Relaxed point defects in Sn3S5W (Pc)

Each is one defect in a periodic cell, named by the atoms that it adds and removes. Nearby atoms may have rearranged, and its site needn't be the most stable one. Unless it was free, the lattice is the bulk crystal's, which may come from another functional.

One S vacancy (S59Sn36W12, charge +2), loosely relaxed in r2SCAN+rVV10:
107
Lattice="5.7874 0 6.143 11.2514 0 -6.055 0 23.5566 0" pbc="T T T"
Sn 10.828 22.025 -5.394
S 10.4 10.247 -5.111
S 10.389 13.365 -5.109
Sn 11.478 3.543 -4.899
Sn 8.912 7.061 -4.641
Sn 11.706 16.503 -4.594
Sn 8.812 19.33 -4.586
S 9.031 4.524 -4.215
S 8.997 16.784 -4.236
S 11.845 19.1 -4.211
S 7.58 10.236 -3.579
W 11.385 11.807 -3.579
S 7.578 13.361 -3.579
S 13.251 10.246 -3.549
S 13.257 13.369 -3.548
S 7.829 1.132 -2.785
S 13.512 1.126 -2.774
S 10.668 22.428 -2.759
Sn 5.169 1.429 -2.432
Sn 10.834 1.405 -2.372
Sn 8 22.076 -2.402
Sn 13.71 22.079 -2.366
S 4.76 10.241 -2.082
S 10.442 10.244 -2.051
W 8.572 11.798 -2.054
S 4.768 13.361 -2.084
S 10.443 13.366 -2.05
W 14.251 11.803 -2.026
Sn 3.215 4.2 -1.575
Sn 14.498 4.183 -1.582
Sn 6.083 7.114 -1.582
Sn 3.247 16.485 -1.583
Sn 8.89 4.198 -1.515
Sn 8.926 16.487 -1.547
Sn 14.603 16.486 -1.527
Sn 6.034 19.328 -1.542
Sn 11.717 19.335 -1.506
S 11.871 4.515 -1.163
S 6.233 4.558 -1.236
S 3.466 6.812 -1.214
S 14.716 6.779 -1.152
S 6.181 16.773 -1.182
S 11.863 16.777 -1.162
S 3.357 19.06 -1.199
S 9.04 19.063 -1.169
Sn 11.705 7.094 -1.059
S 14.718 19.06 -1.137
S 9.057 6.797 -1.02
S 1.952 10.243 -0.553
W 5.758 11.797 -0.555
S 1.953 13.367 -0.553
S 7.629 10.236 -0.522
S 13.311 10.239 -0.493
W 11.439 11.802 -0.525
S 7.628 13.359 -0.522
S 13.311 13.362 -0.491
S 16.327 1.203 0.244
S 2.195 22.419 0.233
S 5.033 1.129 0.262
S 10.707 1.146 0.267
S 7.875 22.444 0.272
S 13.564 22.462 0.306
Sn 2.464 1.37 0.605
Sn 8.069 1.441 0.643
Sn 5.253 22.028 0.648
Sn 13.691 1.442 0.686
Sn 10.923 22.055 0.679
S 4.811 10.236 0.976
S 10.498 10.236 1.002
W 2.941 11.804 0.972
W 8.623 11.797 1.001
W 14.308 11.799 1.031
S 4.816 13.358 0.975
S 10.494 13.356 1.008
Sn 3.431 7.084 1.421
Sn 5.991 4.147 1.463
Sn 11.769 4.102 1.486
Sn 6.132 16.483 1.493
Sn 11.812 16.479 1.516
Sn 3.253 19.341 1.494
Sn 8.929 19.338 1.523
Sn 8.914 7.111 1.588
S 12.026 6.835 1.669
S 3.33 4.547 1.811
S 3.424 16.789 1.843
S 9.095 4.565 1.913
S 6.09 6.84 1.88
S 9.106 16.785 1.872
S 6.274 19.069 1.884
S 11.954 19.065 1.905
S 7.68 10.242 2.537
W 5.812 11.799 2.502
W 11.495 11.795 2.531
S 7.684 13.363 2.533
S 7.935 1.134 3.309
S 5.103 22.439 3.307
S 10.778 22.434 3.339
Sn 5.273 1.44 3.589
Sn 8.116 22.079 3.681
S 4.871 10.242 4.035
S 4.873 13.365 4.029
W 8.68 11.802 4.057
Sn 6.108 7.092 4.566
Sn 6.147 19.328 4.572
S 6.323 4.492 4.804
S 6.29 16.776 4.927
W 5.87 11.807 5.557

One S vacancy (S59Sn36W12, charge -2), relaxed in r2SCAN+rVV10:
107
Lattice="5.7874 0 6.143 11.2514 0 -6.055 0 23.5566 0" pbc="T T T"
Sn 10.747 22.165 -5.465
S 10.394 10.167 -5.126
S 10.391 13.291 -5.123
Sn 11.708 16.494 -4.602
Sn 8.816 19.413 -4.61
Sn 11.668 4.249 -4.447
Sn 8.989 7.045 -4.355
S 11.83 6.799 -4.15
S 9.008 16.815 -4.237
S 11.844 19.057 -4.228
S 9.09 4.462 -4.136
S 7.578 10.17 -3.598
S 13.269 10.153 -3.57
W 11.395 11.729 -3.598
S 7.581 13.303 -3.596
S 13.262 13.297 -3.567
S 13.488 1.148 -2.81
S 7.825 1.164 -2.81
S 10.643 22.44 -2.78
Sn 5.141 1.522 -2.487
Sn 10.797 1.498 -2.419
Sn 7.979 22.184 -2.395
Sn 13.693 22.165 -2.401
S 4.765 10.177 -2.098
S 10.444 10.172 -2.069
W 8.571 11.735 -2.074
S 4.765 13.298 -2.097
S 10.447 13.297 -2.073
W 14.252 11.731 -2.044
Sn 14.571 4.421 -1.734
S 3.403 6.869 -1.615
Sn 6.034 7.074 -1.633
Sn 3.253 16.5 -1.6
Sn 8.935 16.505 -1.564
Sn 6.032 19.399 -1.566
Sn 11.736 7.088 -1.483
Sn 14.613 16.496 -1.539
Sn 11.719 19.405 -1.539
Sn 8.964 4.267 -1.417
Sn 3.272 4.343 -1.294
S 6.298 4.511 -1.288
S 11.945 4.531 -1.168
S 9.11 6.803 -1.243
S 6.187 16.802 -1.19
S 11.867 16.803 -1.167
S 3.356 19.057 -1.215
S 9.037 19.065 -1.188
S 14.719 19.054 -1.152
S 14.809 6.848 -0.875
S 1.954 10.163 -0.569
W 5.758 11.733 -0.566
S 1.953 13.299 -0.566
S 7.631 10.17 -0.539
S 13.308 10.17 -0.51
W 11.438 11.736 -0.541
S 7.628 13.299 -0.54
S 13.31 13.297 -0.511
S 5.006 1.112 0.166
S 2.154 22.436 0.191
S 13.544 22.499 0.235
S 10.681 1.192 0.26
S 7.854 22.487 0.29
S 16.404 1.185 0.361
Sn 2.339 1.463 0.571
Sn 13.74 1.63 0.628
Sn 5.233 22.138 0.639
Sn 10.889 22.194 0.606
Sn 7.996 1.633 0.688
S 4.815 10.153 0.96
S 10.496 10.17 0.989
W 2.949 11.729 0.954
W 8.625 11.737 0.984
W 14.304 11.735 1.015
S 4.814 13.295 0.962
S 10.495 13.298 0.99
Sn 5.526 4.18 1.269
Sn 11.708 4.219 1.536
Sn 6.139 16.491 1.478
Sn 11.816 16.495 1.504
Sn 3.25 19.407 1.477
Sn 8.93 19.419 1.498
Sn 8.962 6.947 1.727
S 9.141 4.397 1.795
Sn 3.402 6.342 1.829
S 3.435 16.808 1.845
S 11.946 6.793 1.873
S 9.115 16.814 1.868
S 6.274 19.052 1.865
S 11.951 19.057 1.889
S 6.212 6.608 2.022
S 7.684 10.17 2.516
W 5.81 11.73 2.483
W 11.498 11.739 2.515
S 7.681 13.298 2.519
S 5.084 22.521 3.292
S 10.743 22.465 3.265
S 7.911 1.197 3.357
Sn 8.071 22.19 3.637
Sn 5.243 1.638 3.73
S 4.873 10.17 4.018
W 8.677 11.736 4.044
S 4.874 13.296 4.016
Sn 6.148 19.391 4.55
Sn 6.184 7.038 4.661
S 6.295 16.797 4.922
S 6.364 4.495 5.105
W 5.875 11.735 5.543

One S vacancy (S59Sn36W12, charge +1, atomic moments summing to 0.4 μB), loosely relaxed in r2SCAN+rVV10:
107
Lattice="5.7874 0 6.143 11.2514 0 -6.055 0 23.5566 0" pbc="T T T"
Sn 10.806 22.108 -5.435
S 10.401 10.24 -5.106
S 10.389 13.358 -5.103
Sn 11.543 3.866 -4.804
Sn 8.931 7.046 -4.659
Sn 11.713 16.488 -4.589
Sn 8.824 19.342 -4.587
S 8.977 4.503 -4.237
S 9.006 16.782 -4.232
S 11.846 19.068 -4.209
S 7.582 10.228 -3.574
W 11.388 11.799 -3.575
S 7.58 13.355 -3.574
S 13.254 10.237 -3.543
S 13.259 13.363 -3.543
S 7.821 1.127 -2.794
S 13.5 1.121 -2.782
S 10.664 22.422 -2.777
Sn 5.168 1.434 -2.437
Sn 10.833 1.418 -2.399
Sn 7.995 22.085 -2.416
Sn 13.702 22.087 -2.376
S 4.762 10.234 -2.076
S 4.77 13.356 -2.078
S 10.445 10.236 -2.045
W 8.574 11.792 -2.049
W 14.253 11.796 -2.021
S 10.445 13.36 -2.045
Sn 3.217 4.193 -1.6
Sn 14.503 4.174 -1.598
Sn 3.249 16.483 -1.58
Sn 8.88 4.206 -1.515
Sn 6.081 7.082 -1.529
Sn 8.93 16.485 -1.547
Sn 14.611 16.485 -1.521
Sn 6.037 19.332 -1.54
Sn 11.72 19.337 -1.511
S 6.207 4.522 -1.204
S 11.866 4.461 -1.151
S 3.408 6.794 -1.239
S 14.705 6.767 -1.162
Sn 11.748 7.039 -1.208
S 6.186 16.768 -1.178
S 11.867 16.77 -1.157
S 3.365 19.052 -1.196
S 9.046 19.054 -1.168
S 9.043 6.8 -1.088
S 14.724 19.054 -1.136
S 1.953 10.236 -0.547
S 7.631 10.229 -0.516
S 13.312 10.231 -0.489
W 5.759 11.792 -0.547
W 11.441 11.797 -0.519
S 1.954 13.361 -0.547
S 7.631 13.353 -0.517
S 13.313 13.356 -0.486
S 5.038 1.115 0.25
S 2.189 22.432 0.224
S 10.705 1.124 0.255
S 16.37 1.234 0.305
S 7.87 22.43 0.263
S 13.555 22.451 0.294
Sn 2.433 1.414 0.599
Sn 8.056 1.439 0.633
Sn 5.237 22.061 0.644
Sn 13.708 1.452 0.674
Sn 10.911 22.075 0.658
S 4.814 10.229 0.982
S 10.5 10.23 1.007
W 2.944 11.797 0.978
W 8.626 11.792 1.008
W 14.309 11.793 1.036
S 4.817 13.354 0.981
S 10.497 13.353 1.013
Sn 3.302 7.063 1.404
Sn 6.06 4.208 1.496
Sn 11.786 4.189 1.507
Sn 8.886 7.126 1.536
Sn 6.138 16.479 1.498
Sn 11.819 16.479 1.52
Sn 3.255 19.344 1.495
Sn 8.933 19.342 1.524
S 12.011 6.844 1.643
S 3.372 4.531 1.797
S 9.078 4.58 1.878
S 6.097 6.842 1.873
S 3.433 16.783 1.852
S 9.115 16.779 1.878
S 6.276 19.055 1.885
S 11.957 19.053 1.91
S 7.683 10.235 2.542
W 5.814 11.795 2.507
W 11.497 11.79 2.536
S 7.686 13.359 2.539
S 7.924 1.131 3.303
S 5.098 22.433 3.315
S 10.773 22.428 3.327
Sn 5.27 1.45 3.639
Sn 8.113 22.091 3.682
S 4.874 10.235 4.04
S 4.875 13.36 4.035
W 8.682 11.797 4.063
Sn 6.148 19.336 4.575
Sn 6.148 7.036 4.657
S 6.299 4.44 4.815
S 6.294 16.771 4.932
W 5.871 11.801 5.564

One S vacancy (S59Sn36W12, charge -1, atomic moments summing to 0.5 μB), relaxed in r2SCAN+rVV10:
107
Lattice="5.7874 0 6.143 11.2514 0 -6.055 0 23.5566 0" pbc="T T T"
Sn 10.75 22.143 -5.443
S 10.394 10.192 -5.14
S 10.391 13.316 -5.136
Sn 11.714 16.478 -4.597
Sn 8.825 19.371 -4.6
Sn 11.698 4.261 -4.484
Sn 8.969 7.043 -4.464
S 11.834 6.812 -4.166
S 9.009 16.788 -4.235
S 11.846 19.043 -4.215
S 9.095 4.485 -4.119
S 7.578 10.195 -3.609
S 13.266 10.182 -3.583
W 11.393 11.754 -3.611
S 7.58 13.323 -3.609
S 13.261 13.319 -3.58
S 13.484 1.135 -2.795
S 7.815 1.151 -2.793
S 10.646 22.439 -2.763
Sn 5.156 1.479 -2.452
Sn 10.814 1.479 -2.408
Sn 7.986 22.149 -2.391
Sn 13.689 22.141 -2.383
S 4.764 10.197 -2.11
S 10.444 10.195 -2.082
W 8.573 11.759 -2.086
W 14.253 11.755 -2.057
S 4.765 13.322 -2.112
S 10.448 13.321 -2.085
Sn 14.538 4.352 -1.676
Sn 6.086 7.079 -1.587
Sn 3.253 16.485 -1.593
Sn 8.936 16.49 -1.556
Sn 6.036 19.364 -1.558
Sn 11.78 7.091 -1.487
Sn 14.616 16.483 -1.532
Sn 11.724 19.366 -1.527
Sn 8.931 4.243 -1.405
Sn 3.244 4.3 -1.392
S 6.255 4.513 -1.252
S 3.406 6.863 -1.25
S 6.19 16.778 -1.188
S 11.871 16.778 -1.16
S 3.361 19.045 -1.207
S 9.042 19.053 -1.18
S 11.923 4.531 -1.114
S 9.1 6.804 -1.117
S 14.724 19.044 -1.145
S 14.779 6.828 -0.988
S 1.953 10.19 -0.582
S 7.631 10.196 -0.552
W 5.759 11.759 -0.582
W 11.439 11.758 -0.555
S 1.953 13.319 -0.58
S 7.63 13.321 -0.552
S 13.311 10.194 -0.522
S 13.311 13.319 -0.524
S 5.021 1.1 0.205
S 2.164 22.413 0.213
S 10.695 1.177 0.271
S 7.861 22.47 0.291
S 13.545 22.491 0.269
S 16.409 1.171 0.364
Sn 2.331 1.43 0.585
Sn 5.227 22.105 0.639
Sn 10.887 22.167 0.628
Sn 7.998 1.558 0.681
Sn 13.731 1.567 0.666
S 4.817 10.184 0.945
W 2.95 11.754 0.942
S 4.816 13.318 0.947
S 10.498 10.192 0.975
W 8.626 11.759 0.972
W 14.306 11.757 1.002
S 10.496 13.319 0.977
Sn 5.416 4.235 1.338
Sn 3.429 6.683 1.52
Sn 6.141 16.476 1.483
Sn 11.82 16.479 1.513
Sn 3.254 19.371 1.485
Sn 8.935 19.376 1.508
Sn 11.709 4.201 1.596
Sn 9.004 6.98 1.602
S 3.437 16.785 1.848
S 9.116 4.442 1.89
S 6.231 6.649 1.93
S 11.93 6.782 1.903
S 9.116 16.789 1.872
S 6.276 19.039 1.872
S 11.955 19.044 1.897
S 7.683 10.194 2.504
W 5.812 11.755 2.471
W 11.495 11.758 2.503
S 7.684 13.321 2.506
S 5.085 22.468 3.302
S 10.749 22.452 3.296
S 7.909 1.172 3.358
Sn 5.26 1.538 3.711
Sn 8.08 22.152 3.666
S 4.872 10.195 4.004
W 8.679 11.758 4.029
S 4.874 13.32 4.002
Sn 6.182 7.052 4.579
Sn 6.15 19.362 4.558
S 6.298 16.777 4.926
S 6.327 4.504 5.055
W 5.871 11.758 5.529

One W vacancy (S60Sn36W11, charge -4), relaxed in r2SCAN+rVV10:
107
Lattice="5.7874 0 6.143 11.2514 0 -6.055 0 23.5566 0" pbc="T T T"
Sn 10.749 22.076 -5.436
S 10.238 10.094 -5.188
S 10.361 13.138 -5.057
Sn 9.002 7.465 -4.762
Sn 11.691 16.175 -4.658
Sn 11.622 4.344 -4.574
Sn 8.89 19.162 -4.549
S 8.965 4.636 -4.269
S 11.747 6.914 -4.259
S 9.08 16.6 -4.21
S 11.866 18.864 -4.2
S 7.537 10.229 -3.581
S 13.407 10.163 -3.557
S 7.537 13.352 -3.629
S 13.359 13.222 -3.538
S 7.8 1.107 -2.782
S 13.471 1.111 -2.757
S 10.636 22.448 -2.766
Sn 5.136 1.491 -2.41
Sn 10.8 1.49 -2.382
Sn 7.989 22.047 -2.379
Sn 13.648 22.077 -2.358
S 10.483 10.463 -2.238
S 4.763 10.218 -2.096
W 8.542 11.828 -2.091
S 4.743 13.33 -2.073
S 10.355 13.49 -2.091
W 14.334 11.727 -2.05
Sn 3.196 4.327 -1.575
Sn 8.891 4.338 -1.62
Sn 6.049 7.209 -1.601
Sn 11.66 7.361 -1.577
Sn 3.339 16.369 -1.557
Sn 14.528 4.351 -1.53
Sn 9.211 16.025 -1.52
Sn 14.68 16.27 -1.547
Sn 6.096 19.191 -1.519
Sn 11.679 19.235 -1.533
S 3.38 6.864 -1.259
S 14.747 6.913 -1.264
S 6.221 4.593 -1.185
S 11.892 4.676 -1.165
S 9.046 6.876 -1.19
S 6.099 16.66 -1.199
S 3.312 18.978 -1.151
S 9.016 19.037 -1.158
S 11.804 16.685 -1.12
S 14.681 18.902 -1.095
S 7.667 10.239 -0.55
S 13.194 10.242 -0.561
W 5.788 11.773 -0.566
W 11.373 11.847 -0.588
S 13.287 13.322 -0.562
S 1.954 10.208 -0.488
S 1.922 13.258 -0.463
S 7.609 13.355 -0.517
S 2.168 22.452 0.242
S 5.008 1.109 0.259
S 10.686 1.122 0.282
S 16.368 1.111 0.322
S 7.852 22.457 0.276
S 13.538 22.453 0.304
Sn 2.348 1.495 0.637
Sn 8.023 1.496 0.652
Sn 13.71 1.497 0.7
Sn 5.181 22.071 0.652
Sn 10.868 22.088 0.68
S 10.486 10.26 0.942
S 4.921 10.178 0.951
W 3.067 11.734 1.009
W 8.621 11.798 1.008
W 14.226 11.751 0.981
S 4.883 13.323 0.98
S 10.474 13.365 0.999
Sn 6.06 4.338 1.509
Sn 11.803 4.377 1.502
Sn 9.021 7.187 1.528
Sn 3.285 7.319 1.531
Sn 6.144 16.364 1.466
Sn 3.241 19.236 1.506
Sn 8.963 19.288 1.47
Sn 11.824 16.354 1.596
S 3.489 16.693 1.839
S 3.371 4.604 1.861
S 9.07 4.573 1.883
S 6.198 6.873 1.867
S 11.855 6.91 1.872
S 9.168 16.74 1.901
S 6.311 18.985 1.865
S 12.015 18.96 1.938
S 7.727 10.201 2.537
W 5.868 11.752 2.499
W 11.466 11.79 2.513
S 7.701 13.34 2.574
S 7.897 1.114 3.321
S 5.058 22.453 3.319
S 10.739 22.458 3.344
Sn 5.237 1.492 3.706
Sn 8.084 22.08 3.714
S 4.937 10.172 4.011
S 4.93 13.29 4.049
W 8.674 11.758 4.085
Sn 6.19 7.227 4.525
Sn 6.134 19.204 4.574
S 6.316 4.588 4.948
S 6.223 16.655 4.878
W 5.823 11.708 5.574

One W vacancy (S60Sn36W11, charge -3, atomic moments summing to 0.8 μB), loosely relaxed in r2SCAN+rVV10:
107
Lattice="5.7874 0 6.143 11.2514 0 -6.055 0 23.5566 0" pbc="T T T"
Sn 10.757 22.08 -5.443
S 10.239 10.119 -5.175
S 10.348 13.176 -5.052
Sn 8.979 7.299 -4.691
Sn 11.643 4.295 -4.579
Sn 11.71 16.265 -4.633
Sn 8.883 19.213 -4.548
S 11.761 6.861 -4.257
S 8.971 4.575 -4.249
S 9.082 16.653 -4.189
S 11.878 18.924 -4.199
S 7.516 10.223 -3.597
S 13.408 10.187 -3.563
S 7.515 13.359 -3.63
S 13.4 13.293 -3.537
S 7.802 1.109 -2.793
S 13.475 1.111 -2.768
S 10.637 22.447 -2.774
Sn 5.142 1.478 -2.421
Sn 10.813 1.479 -2.39
Sn 7.991 22.068 -2.396
Sn 13.66 22.084 -2.371
S 10.469 10.424 -2.227
S 4.74 10.221 -2.093
W 8.532 11.825 -2.118
W 14.341 11.757 -2.061
S 4.725 13.333 -2.074
S 10.354 13.471 -2.096
Sn 3.199 4.281 -1.582
Sn 8.89 4.286 -1.587
Sn 6.067 7.164 -1.6
Sn 11.688 7.279 -1.576
Sn 14.536 4.301 -1.517
Sn 9.167 16.189 -1.514
Sn 14.69 16.336 -1.533
Sn 3.335 16.412 -1.545
Sn 6.095 19.229 -1.52
Sn 11.7 19.27 -1.525
S 6.231 4.558 -1.191
S 11.902 4.623 -1.164
S 3.391 6.823 -1.25
S 9.055 6.832 -1.191
S 14.753 6.86 -1.202
S 6.101 16.693 -1.193
S 3.319 19.013 -1.152
S 11.807 16.721 -1.137
S 9.021 19.042 -1.144
S 14.686 18.952 -1.087
S 7.655 10.242 -0.56
S 13.192 10.262 -0.579
W 5.775 11.777 -0.571
W 11.326 11.843 -0.604
S 13.26 13.32 -0.569
S 1.924 10.224 -0.475
S 1.9 13.268 -0.455
S 7.605 13.352 -0.531
S 5.013 1.107 0.248
S 2.173 22.444 0.234
S 10.693 1.118 0.275
S 16.372 1.11 0.311
S 7.858 22.446 0.264
S 13.542 22.445 0.295
Sn 2.356 1.474 0.623
Sn 8.033 1.475 0.643
Sn 5.188 22.077 0.643
Sn 13.716 1.478 0.687
Sn 10.876 22.088 0.672
S 10.468 10.254 0.946
S 4.91 10.19 0.954
W 3.06 11.748 1.02
W 8.61 11.798 1.003
W 14.212 11.761 0.995
S 4.882 13.335 0.976
S 10.457 13.366 0.998
Sn 6.075 4.296 1.5
Sn 11.798 4.329 1.506
Sn 9.024 7.144 1.503
Sn 3.313 7.214 1.48
Sn 6.152 16.407 1.474
Sn 3.25 19.278 1.507
Sn 8.962 19.308 1.495
Sn 11.825 16.399 1.571
S 9.072 4.541 1.88
S 3.38 4.561 1.863
S 6.203 6.834 1.861
S 11.863 6.868 1.873
S 3.497 16.738 1.859
S 9.172 16.762 1.921
S 6.318 19.012 1.874
S 12.018 18.994 1.935
S 7.713 10.205 2.539
W 5.865 11.764 2.5
W 11.451 11.791 2.512
S 7.696 13.348 2.569
S 7.902 1.114 3.312
S 5.063 22.447 3.309
S 10.743 22.451 3.337
Sn 5.245 1.479 3.694
Sn 8.091 22.086 3.706
S 4.926 10.181 4.011
S 4.934 13.319 4.048
W 8.654 11.765 4.086
Sn 6.187 7.169 4.534
Sn 6.144 19.241 4.58
S 6.33 4.546 4.938
S 6.227 16.694 4.894
W 5.773 11.726 5.598

One Sn vacancy (S60Sn35W12, charge -2), relaxed in r2SCAN+rVV10:
107
Lattice="5.7874 0 6.143 11.2514 0 -6.055 0 23.5566 0" pbc="T T T"
Sn 10.836 22.137 -5.454
S 10.391 10.182 -5.121
S 10.387 13.307 -5.113
Sn 11.71 16.475 -4.597
Sn 8.825 19.403 -4.602
Sn 11.72 4.342 -4.516
Sn 9.007 7.056 -4.517
S 8.988 4.472 -4.238
S 11.801 6.843 -4.2
S 9.009 16.794 -4.226
S 11.846 19.033 -4.212
S 7.578 10.18 -3.589
S 13.261 10.178 -3.56
W 11.388 11.742 -3.59
S 7.579 13.313 -3.586
S 13.255 13.31 -3.556
S 7.812 1.127 -2.814
S 10.655 22.435 -2.776
S 13.502 1.12 -2.695
Sn 5.16 1.505 -2.437
Sn 10.828 1.499 -2.394
Sn 7.99 22.14 -2.414
Sn 13.678 22.123 -2.391
S 4.761 10.192 -2.089
S 10.443 10.184 -2.058
W 8.571 11.746 -2.063
S 4.767 13.313 -2.09
S 10.446 13.308 -2.061
W 14.251 11.748 -2.034
Sn 3.206 4.315 -1.69
S 3.35 6.864 -1.664
Sn 14.589 4.222 -1.551
Sn 6.015 7.067 -1.641
Sn 11.717 7.061 -1.583
Sn 3.25 16.482 -1.59
Sn 8.934 16.484 -1.556
Sn 6.038 19.371 -1.556
Sn 8.873 4.285 -1.548
Sn 14.615 16.483 -1.537
Sn 11.716 19.368 -1.524
S 9.049 6.808 -1.359
S 11.901 4.489 -1.185
S 6.188 16.776 -1.18
S 3.356 19.038 -1.212
S 9.039 19.038 -1.167
S 6.189 4.523 -1.144
S 14.754 6.753 -1.105
S 11.87 16.773 -1.15
S 14.719 19.038 -1.145
S 1.95 10.185 -0.563
W 5.757 11.746 -0.559
S 1.949 13.316 -0.559
S 7.629 10.181 -0.529
S 13.311 10.179 -0.502
W 11.439 11.747 -0.531
S 7.629 13.31 -0.531
S 13.309 13.31 -0.5
S 5.04 1.144 0.25
S 7.849 22.44 0.24
S 10.694 1.131 0.278
S 16.39 1.122 0.333
S 13.531 22.412 0.279
S 2.197 22.45 0.253
Sn 13.762 1.488 0.63
Sn 5.192 22.149 0.626
Sn 10.882 22.143 0.649
Sn 8.038 1.523 0.652
Sn 2.475 1.725 0.749
S 4.814 10.178 0.968
S 10.496 10.179 0.999
W 2.944 11.749 0.962
W 8.626 11.749 0.993
W 14.305 11.747 1.023
S 4.814 13.309 0.969
S 10.496 13.309 0.998
Sn 5.986 4.277 1.55
Sn 11.788 4.257 1.508
Sn 6.133 16.478 1.492
Sn 11.821 16.478 1.524
Sn 3.238 19.409 1.472
Sn 8.925 19.395 1.522
Sn 8.861 7.063 1.739
S 9.093 4.452 1.75
S 3.434 16.791 1.85
S 3.39 4.313 1.867
S 11.926 6.784 1.884
S 9.117 16.79 1.884
S 6.274 19.036 1.872
S 11.957 19.036 1.902
S 6.169 6.803 1.959
S 7.686 10.186 2.526
W 5.811 11.748 2.493
W 11.495 11.75 2.523
S 7.684 13.314 2.524
S 7.933 1.143 3.321
S 5.076 22.439 3.296
S 10.759 22.446 3.336
Sn 5.282 1.501 3.732
Sn 8.106 22.152 3.754
S 4.872 10.188 4.026
S 4.872 13.314 4.023
W 8.677 11.755 4.05
Sn 6.148 7.068 4.589
Sn 6.142 19.38 4.555
S 6.296 16.779 4.932
S 6.351 4.504 4.964
W 5.869 11.752 5.549

One Sn vacancy (S60Sn35W12, charge -1, atomic moments summing to 0.7 μB), loosely relaxed in r2SCAN+rVV10:
107
Lattice="5.7874 0 6.143 11.2514 0 -6.055 0 23.5566 0" pbc="T T T"
Sn 10.839 22.136 -5.453
S 10.391 10.186 -5.122
S 10.389 13.31 -5.116
Sn 11.701 4.321 -4.553
Sn 11.709 16.48 -4.597
Sn 8.826 19.389 -4.602
Sn 8.988 6.996 -4.51
S 8.982 4.421 -4.257
S 11.748 6.828 -4.208
S 9.008 16.796 -4.227
S 11.845 19.043 -4.21
S 7.579 10.184 -3.591
S 13.261 10.182 -3.563
W 11.389 11.746 -3.591
S 7.579 13.316 -3.589
S 13.257 13.314 -3.559
S 7.817 1.143 -2.82
S 10.66 22.445 -2.776
S 13.513 1.129 -2.708
Sn 5.154 1.496 -2.434
Sn 10.835 1.486 -2.401
Sn 7.993 22.138 -2.423
Sn 13.681 22.116 -2.393
S 4.762 10.195 -2.09
S 10.443 10.19 -2.06
W 8.571 11.751 -2.065
S 4.767 13.316 -2.091
S 10.447 13.313 -2.063
W 14.25 11.751 -2.037
Sn 3.205 4.29 -1.681
S 3.355 6.842 -1.659
Sn 8.89 4.265 -1.557
Sn 6.015 7.066 -1.61
Sn 11.71 7.068 -1.576
Sn 3.249 16.487 -1.586
Sn 8.932 16.488 -1.554
Sn 6.039 19.366 -1.556
Sn 14.598 4.243 -1.549
Sn 14.612 16.487 -1.536
Sn 11.715 19.361 -1.523
S 9.05 6.794 -1.361
S 11.924 4.482 -1.153
S 6.185 16.783 -1.182
S 11.867 16.778 -1.152
S 3.357 19.049 -1.21
S 9.038 19.047 -1.166
S 6.213 4.506 -1.129
S 14.744 6.769 -1.082
S 14.719 19.046 -1.142
S 1.951 10.189 -0.564
W 5.759 11.75 -0.56
S 1.95 13.318 -0.561
S 7.631 10.186 -0.531
S 13.311 10.185 -0.504
W 11.44 11.751 -0.533
S 7.63 13.313 -0.532
S 13.31 13.314 -0.503
S 5.047 1.158 0.249
S 7.858 22.439 0.237
S 10.699 1.145 0.267
S 16.391 1.137 0.331
S 13.539 22.417 0.28
S 2.206 22.471 0.255
Sn 8.038 1.489 0.639
Sn 13.75 1.468 0.63
Sn 5.196 22.143 0.627
Sn 10.887 22.14 0.65
Sn 2.468 1.684 0.736
S 4.815 10.182 0.966
S 10.499 10.185 0.996
W 2.945 11.752 0.961
W 8.627 11.752 0.991
W 14.305 11.751 1.021
S 4.815 13.312 0.967
S 10.497 13.313 0.997
Sn 11.769 4.245 1.52
Sn 5.994 4.311 1.533
Sn 6.131 16.483 1.491
Sn 11.82 16.483 1.524
Sn 3.24 19.395 1.472
Sn 8.925 19.382 1.523
Sn 8.866 7.06 1.749
S 9.052 4.441 1.77
S 3.432 16.795 1.848
S 3.399 4.333 1.892
S 11.915 6.782 1.898
S 9.116 16.793 1.884
S 6.274 19.045 1.875
S 11.956 19.046 1.904
S 6.164 6.816 1.967
S 7.686 10.189 2.525
W 5.812 11.75 2.492
W 11.495 11.753 2.522
S 7.685 13.316 2.523
S 7.937 1.156 3.315
S 5.084 22.446 3.297
S 10.765 22.457 3.337
Sn 5.283 1.484 3.734
Sn 8.109 22.15 3.752
S 4.871 10.192 4.024
W 8.678 11.756 4.049
S 4.873 13.316 4.021
Sn 6.154 7.082 4.601
Sn 6.141 19.371 4.556
S 6.339 4.504 4.949
S 6.294 16.784 4.93
W 5.869 11.753 5.548
